Relaxed structures: MoN

In MoN, every Mo atom was replaced by Nb or W. Each began in the structure of MoN, and the atoms and the lattice relaxed within its symmetry.

MoN (Pnma), relaxed in MS0 (VASP):
{"group": "Pnma", "cell": {"a": 5.629, "b": 2.849, "c": 5.007}, "sites": [["Mo", "4c", 0.0009, 0.25, 0.7756], ["N", "4c", 0.2347, 0.25, 0.4175]]}

MoN (Pnma), relaxed in rSCAN (VASP):
{"group": "Pnma", "cell": {"a": 5.625, "b": 2.851, "c": 5.005}, "sites": [["Mo", "4c", 0.0012, 0.25, 0.7759], ["N", "4c", 0.2343, 0.25, 0.4173]]}

NbN (Cmcm), relaxed in r2SCAN (VASP):
{"group": "Cmcm", "cell": {"a": 2.923, "b": 5.072, "c": 5.848}, "sites": [["N", "4c", 0, 0.1667, 0.25], ["Nb", "4b", 0, 0.5, 0]]}

NbN (started in Cmcm), relaxed in PBEsol (VASP):
{"group": "P6_3/mmc", "cell": {"a": 2.904, "c": 5.812}, "sites": [["N", "2d", "1/3", "2/3", 0.75], ["Nb", "2a", 0, 0, 0]]}

NbN (Cmcm), relaxed in MS0 (VASP):
{"group": "Cmcm", "cell": {"a": 2.915, "b": 5.053, "c": 5.847}, "sites": [["N", "4c", 0, 0.1665, 0.25], ["Nb", "4b", 0, 0.5, 0]]}

NbN (Cmcm), relaxed in rSCAN (VASP):
{"group": "Cmcm", "cell": {"a": 2.941, "b": 5.101, "c": 5.883}, "sites": [["N", "4c", 0, 0.1667, 0.25], ["Nb", "4b", 0, 0.5, 0]]}

WN (Pnma), relaxed in r2SCAN (VASP):
{"group": "Pnma", "cell": {"a": 5.732, "b": 2.853, "c": 5.003}, "sites": [["N", "4c", 0.2305, 0.25, 0.4176], ["W", "4c", 0.0021, 0.25, 0.7746]]}

WN (Pnma), relaxed in MS0 (VASP):
{"group": "Pnma", "cell": {"a": 5.786, "b": 2.823, "c": 4.923}, "sites": [["N", "4c", 0.2379, 0.25, 0.4175], ["W", "4c", 0.0014, 0.75, 0.2364]]}

WN (Pnma), relaxed in rSCAN (VASP):
{"group": "Pnma", "cell": {"a": 5.708, "b": 2.842, "c": 4.975}, "sites": [["N", "4c", 0.2316, 0.25, 0.4172], ["W", "4c", 0.002, 0.25, 0.7746]]}

NbN (Cmcm), held on the lattice of MoN, relaxed in r2SCAN (VASP):
{"group": "Cmcm", "cell": {"a": 2.855, "b": 5.022, "c": 5.633}, "sites": [["N", "4c", 0, 0.1687, 0.25], ["Nb", "4b", 0, 0.5, 0]]}

NbN (Cmcm), held on the lattice of MoN, relaxed in PBEsol (VASP):
{"group": "Cmcm", "cell": {"a": 2.836, "b": 4.941, "c": 5.62}, "sites": [["N", "4c", 0, 0.1674, 0.25], ["Nb", "4b", 0, 0.5, 0]]}

NbN (Cmcm), held on the lattice of MoN, relaxed in MS0 (VASP):
{"group": "Cmcm", "cell": {"a": 2.849, "b": 5.007, "c": 5.63}, "sites": [["N", "4c", 0, 0.1684, 0.25], ["Nb", "4b", 0, 0.5, 0]]}

NbN (Cmcm), held on the lattice of MoN, relaxed in rSCAN (VASP):
{"group": "Cmcm", "cell": {"a": 2.851, "b": 5.005, "c": 5.625}, "sites": [["N", "4c", 0, 0.1685, 0.25], ["Nb", "4b", 0, 0.5, 0]]}
